Relaxed structures: P4132 Ta3Al2C(100) on R-3m RbSmS2(0001)

3 cells of Ta3Al2C(100) on 10 of RbSmS2(0001), with [010] along [1-100]; the film is strained by +1.8% and −2.1% in the plane and +0.2% along its normal. The learned potential PET-MAD placed the film on the substrate, for up to three pairs of terminations. DFT then relaxed up to 6 Å on each side of the interface, with the rest of the substrate held and the rest of the film rigid, and the same atoms of each slab alone.

The interface (42 Al, 21 C, 30 Rb, 60 S, 30 Sm and 63 Ta atoms), relaxed in r2SCAN+rVV10:
246
Lattice="-6.2074 -3.5839 0 10.3457 -17.9193 0 0 0 50.4" pbc="T T F"
Rb 6.176 -17.939 7.16
Rb 4.107 -14.355 7.16
Rb 2.038 -10.771 7.16
Rb -0.031 -7.187 7.16
Rb -2.1 -3.603 7.16
S 4.147 -19.108 9.215
S 2.078 -15.524 9.215
S 6.189 -15.539 9.178
S 4.12 -11.955 9.178
S 0.008 -11.94 9.215
S -2.061 -8.356 9.215
S 2.051 -8.371 9.178
S -4.13 -4.772 9.215
S -0.018 -4.787 9.178
S -2.087 -1.204 9.178
Sm 8.29 -16.719 10.6
Sm 6.221 -13.135 10.6
Sm 4.152 -9.551 10.6
Sm 2.083 -5.967 10.6
Sm 0.013 -2.383 10.6
Sm 4.112 -16.738 10.654
Sm 2.043 -13.154 10.654
Sm -0.026 -9.57 10.654
Sm -2.095 -5.986 10.654
Sm -4.164 -2.402 10.654
S 6.221 -17.909 12.076
S 4.152 -14.325 12.076
S 8.258 -14.344 12.073
S 6.189 -10.76 12.073
S 2.083 -10.741 12.076
S 0.014 -7.157 12.076
S 4.119 -7.176 12.073
S -2.055 -3.574 12.076
S 2.05 -3.592 12.073
S -0.019 -0.009 12.073
Rb 4.138 -19.114 14.37
Rb 2.069 -15.53 14.37
Rb 6.207 -15.53 14.37
Rb 0 -11.946 14.37
Rb 4.138 -11.946 14.37
Rb -2.069 -8.362 14.37
Rb 2.069 -8.362 14.37
Rb -4.138 -4.779 14.37
Rb 0 -4.779 14.37
Rb -2.069 -1.195 14.37
S 4.138 -16.725 16.68
S 8.277 -16.725 16.68
S 2.069 -13.141 16.68
S 6.207 -13.141 16.68
S 0 -9.557 16.68
S 4.138 -9.557 16.68
S -2.069 -5.973 16.68
S 2.069 -5.973 16.68
S -4.138 -2.389 16.68
S 0 -2.389 16.68
Sm 6.207 -17.919 18.186
Sm 4.138 -14.335 18.186
Sm 8.277 -14.335 18.186
Sm 2.069 -10.752 18.186
Sm 6.207 -10.752 18.186
Sm 0 -7.168 18.186
Sm 4.138 -7.168 18.186
Sm -2.069 -3.584 18.186
Sm 2.069 -3.584 18.186
Sm 0 0 18.186
S 4.138 -19.114 19.692
S 2.069 -15.53 19.692
S 6.207 -15.53 19.692
S 0 -11.946 19.692
S 4.138 -11.946 19.692
S -2.069 -8.362 19.692
S 2.069 -8.362 19.692
S -4.138 -4.779 19.692
S 0 -4.779 19.692
S -2.069 -1.195 19.692
Rb 4.138 -16.725 22.002
Rb 8.277 -16.725 22.002
Rb 2.069 -13.141 22.002
Rb 6.207 -13.141 22.002
Rb 0 -9.557 22.002
Rb 4.138 -9.557 22.002
Rb -2.069 -5.973 22.002
Rb 2.069 -5.973 22.002
Rb -4.138 -2.389 22.002
Rb 0 -2.389 22.002
S 4.142 -21.494 24.274
S 2.09 -17.922 24.268
S 6.201 -17.926 24.28
S 0.006 -14.32 24.273
S 4.138 -14.333 24.266
S -2.055 -10.755 24.282
S 2.054 -10.762 24.286
S -4.124 -7.162 24.258
S 0.003 -7.175 24.269
S -2.079 -3.585 24.265
Sm 4.115 -19.134 25.802
Sm 2.061 -15.526 25.79
Sm 6.234 -15.517 25.755
Sm -0.025 -11.975 25.821
Sm 4.152 -11.933 25.78
Sm -2.086 -8.357 25.788
Sm 2.097 -8.359 25.77
Sm -4.152 -4.793 25.801
Sm 0.013 -4.759 25.752
Sm -2.049 -1.188 25.774
S 4.14 -16.708 27.23
S 6.229 -13.135 27.21
S -0.009 -9.547 27.233
S -4.127 -2.402 27.241
S 0.003 -2.395 27.235
S 8.265 -16.733 27.318
S 2.095 -13.15 27.278
S 4.12 -9.576 27.306
S -2.054 -5.957 27.258
S 2.075 -5.955 27.25
Rb 6.048 -17.984 29.236
Rb 0.058 -7.167 29.212
Rb 4.332 -14.33 29.291
Rb 1.882 -10.792 29.316
Rb -2.022 -3.526 29.328
Al 1.775 -15.885 31.664
Al -1.652 -9.901 31.655
Al -5.108 -3.919 31.66
Ta 9.243 -16.794 31.937
Ta 5.795 -10.821 31.944
Ta 2.364 -4.843 31.941
Ta 6.323 -19.058 32.51
Ta 2.863 -13.077 32.503
Ta -0.586 -7.105 32.514
Al 6.477 -16.132 32.552
Al 3.046 -10.157 32.584
Al -0.408 -4.2 32.554
C 4.247 -18.869 32.838
C 0.796 -12.896 32.844
C -2.653 -6.918 32.848
Ta 5.788 -13.354 33.14
Ta 2.346 -7.382 33.132
Ta -1.108 -1.409 33.132
Al 3.897 -15.563 33.263
Al 0.458 -9.587 33.262
Al -2.993 -3.618 33.273
Ta 2.37 -18.056 33.567
Ta -1.078 -12.071 33.567
Ta -4.529 -6.102 33.566
Ta 4.562 -20.668 34.257
Ta 1.114 -14.694 34.26
Ta -2.332 -8.724 34.261
Al 7.86 -17.254 34.361
Al 4.419 -11.285 34.376
Al 0.969 -5.309 34.367
Ta 5.012 -17.825 34.691
Ta 1.565 -11.848 34.691
Ta -1.884 -5.877 34.696
C 7.168 -13.228 34.76
C 3.718 -7.253 34.762
C 0.268 -1.28 34.758
Al 7.158 -19.652 35.142
Al 3.708 -13.68 35.14
Al 0.262 -7.706 35.142
Ta 6.207 -15.161 35.314
Ta 2.759 -9.185 35.319
Ta -0.691 -3.214 35.314
Ta 2.766 -16.418 35.964
Ta -0.682 -10.444 35.966
Ta -4.133 -4.472 35.965
Al 9.027 -15.703 36.117
Al 5.582 -9.726 36.12
Al 2.131 -3.754 36.119
C 4.889 -16.521 36.484
Ta 6.057 -12.509 36.54
C 1.442 -10.547 36.485
Ta 2.608 -6.534 36.541
C -2.008 -4.573 36.486
Ta -0.841 -0.562 36.539
Al 5.243 -19.865 36.913
Al 1.796 -13.892 36.914
Al -1.653 -7.918 36.914
Ta 6.81 -17.398 37.094
Ta 3.362 -11.423 37.097
Ta -0.087 -5.45 37.096
Ta 4.543 -14.732 37.724
Ta 1.094 -8.759 37.724
Ta -2.354 -2.786 37.724
Al 7.48 -14.594 37.913
Al 4.031 -8.621 37.913
Al 0.582 -2.648 37.913
C 8.184 -18.598 38.309
Ta 4.119 -17.607 38.279
C 4.736 -12.625 38.309
Ta 0.671 -11.634 38.279
C 1.287 -6.652 38.309
Ta -2.778 -5.661 38.279
Al 1.973 -15.792 38.675
Al -1.476 -9.819 38.675
Al -4.924 -3.846 38.675
Ta 9.164 -16.689 38.834
Ta 5.715 -10.716 38.834
Ta 2.267 -4.743 38.834
Ta 6.352 -19.044 39.502
Ta 2.903 -13.071 39.502
Ta -0.546 -7.098 39.502
Al 6.315 -16.133 39.647
Al 2.866 -10.16 39.647
Al -0.582 -4.187 39.647
C 4.22 -18.918 40.046
Ta 5.809 -13.375 40.039
C 0.771 -12.945 40.046
Ta 2.36 -7.402 40.039
C -2.677 -6.972 40.046
Ta -1.088 -1.429 40.039
Al 3.89 -15.509 40.471
Al 0.442 -9.536 40.471
Al -3.007 -3.563 40.471
Ta 2.293 -18.022 40.573
Ta -1.156 -12.049 40.573
Ta -4.604 -6.076 40.573
Ta 4.594 -20.7 41.246
Ta 1.146 -14.727 41.246
Ta -2.303 -8.754 41.246
Al 7.803 -17.281 41.423
Al 4.354 -11.308 41.423
Al 0.906 -5.335 41.423
Ta 4.94 -17.759 41.731
C 7.124 -13.239 41.746
Ta 1.492 -11.785 41.731
C 3.675 -7.266 41.746
Ta -1.957 -5.812 41.731
C 0.227 -1.293 41.746
Ta 6.292 -15.116 42.413
Ta 2.843 -9.143 42.413
Ta -0.606 -3.17 42.413
Al 7.061 -19.796 42.482
Al 3.612 -13.823 42.482
Al 0.164 -7.85 42.482
C 4.457 -15.92 42.852
C 1.009 -9.947 42.852
C -2.44 -3.974 42.852
Ta 2.561 -16.641 43.058
Ta -0.887 -10.668 43.058
Ta -4.336 -4.695 43.058
Al 2.963 -19.326 43.183
Al -0.486 -13.353 43.183
Al -3.934 -7.38 43.183
Ta 5.94 -12.524 43.3
Ta 2.492 -6.551 43.3
Ta -0.957 -0.578 43.3

The strained slab of P4132 Ta3Al2C(100) alone (42 Al, 21 C and 63 Ta atoms), relaxed in r2SCAN+rVV10:
126
Lattice="-6.2074 -3.5839 0 10.3457 -17.9193 0 0 0 25.6" pbc="T T F"
Al 1.812 -15.852 6.967
Al -1.637 -9.879 6.967
Al -5.086 -3.906 6.967
Ta 9.257 -16.808 7.269
Ta 5.809 -10.835 7.269
Ta 2.36 -4.862 7.269
Ta 6.315 -19.064 7.771
Al 6.495 -16.145 7.833
Ta 2.866 -13.091 7.771
Al 3.046 -10.172 7.833
Ta -0.582 -7.118 7.771
Al -0.403 -4.199 7.833
C 4.258 -18.876 8.16
C 0.809 -12.903 8.16
C -2.639 -6.93 8.16
Ta 5.801 -13.356 8.44
Ta 2.353 -7.383 8.44
Ta -1.096 -1.409 8.44
Al 3.912 -15.566 8.572
Al 0.464 -9.593 8.572
Al -2.985 -3.62 8.572
Ta 2.376 -18.055 8.868
Ta -1.073 -12.082 8.868
Ta -4.521 -6.109 8.868
Ta 4.572 -20.673 9.569
Ta 1.123 -14.7 9.569
Ta -2.326 -8.727 9.569
Al 7.863 -17.26 9.665
Al 4.414 -11.286 9.665
Al 0.966 -5.313 9.665
Ta 5.023 -17.828 9.993
Ta 1.574 -11.855 9.993
Ta -1.874 -5.882 9.993
C 7.177 -13.232 10.063
C 3.728 -7.259 10.063
C 0.28 -1.286 10.063
Al 7.164 -19.655 10.437
Al 3.715 -13.682 10.437
Al 0.266 -7.709 10.437
Ta 6.21 -15.167 10.612
Ta 2.762 -9.194 10.612
Ta -0.687 -3.221 10.612
Ta 2.778 -16.423 11.266
Ta -0.671 -10.45 11.266
Ta -4.12 -4.476 11.266
Al 9.037 -15.708 11.422
Al 5.588 -9.735 11.422
Al 2.139 -3.762 11.422
C 4.899 -16.527 11.788
Ta 6.064 -12.517 11.841
C 1.451 -10.554 11.788
Ta 2.616 -6.543 11.841
C -1.998 -4.581 11.788
Ta -0.833 -0.57 11.841
Al 5.253 -19.869 12.216
Al 1.805 -13.896 12.216
Al -1.644 -7.923 12.216
Ta 6.821 -17.402 12.397
Ta 3.372 -11.429 12.397
Ta -0.077 -5.456 12.397
Ta 4.551 -14.738 13.026
Ta 1.102 -8.765 13.026
Ta -2.346 -2.792 13.026
Al 7.488 -14.6 13.214
Al 4.039 -8.627 13.214
Al 0.591 -2.654 13.214
C 8.192 -18.604 13.61
Ta 4.128 -17.613 13.581
C 4.744 -12.631 13.61
Ta 0.679 -11.64 13.581
C 1.295 -6.658 13.61
Ta -2.77 -5.667 13.581
Al 1.981 -15.798 13.976
Al -1.467 -9.825 13.976
Al -4.916 -3.852 13.976
Ta 9.172 -16.695 14.136
Ta 5.723 -10.722 14.136
Ta 2.275 -4.749 14.136
Ta 6.36 -19.05 14.804
Ta 2.911 -13.077 14.804
Ta -0.537 -7.104 14.804
Al 6.323 -16.139 14.948
Al 2.874 -10.166 14.948
Al -0.574 -4.193 14.948
C 4.228 -18.924 15.348
Ta 5.817 -13.381 15.341
C 0.78 -12.951 15.348
Ta 2.369 -7.408 15.341
C -2.669 -6.978 15.348
Ta -1.08 -1.435 15.341
Al 3.898 -15.515 15.773
Al 0.45 -9.542 15.773
Al -2.999 -3.569 15.773
Ta 2.301 -18.028 15.875
Ta -1.147 -12.055 15.875
Ta -4.596 -6.082 15.875
Ta 4.602 -20.706 16.548
Ta 1.154 -14.733 16.548
Ta -2.295 -8.76 16.548
Al 7.811 -17.287 16.725
Al 4.363 -11.314 16.725
Al 0.914 -5.341 16.725
Ta 4.949 -17.764 17.032
C 7.132 -13.245 17.047
Ta 1.5 -11.791 17.032
C 3.683 -7.272 17.047
Ta -1.948 -5.818 17.032
C 0.235 -1.299 17.047
Ta 6.3 -15.122 17.714
Ta 2.851 -9.149 17.714
Ta -0.597 -3.176 17.714
Al 7.069 -19.802 17.783
Al 3.62 -13.829 17.783
Al 0.172 -7.856 17.783
C 4.465 -15.926 18.153
C 1.017 -9.953 18.153
C -2.432 -3.98 18.153
Ta 2.569 -16.647 18.36
Ta -0.879 -10.674 18.36
Ta -4.328 -4.701 18.36
Al 2.971 -19.332 18.484
Al -0.477 -13.359 18.484
Al -3.926 -7.386 18.484
Ta 5.949 -12.53 18.602
Ta 2.5 -6.557 18.602
Ta -0.949 -0.584 18.602
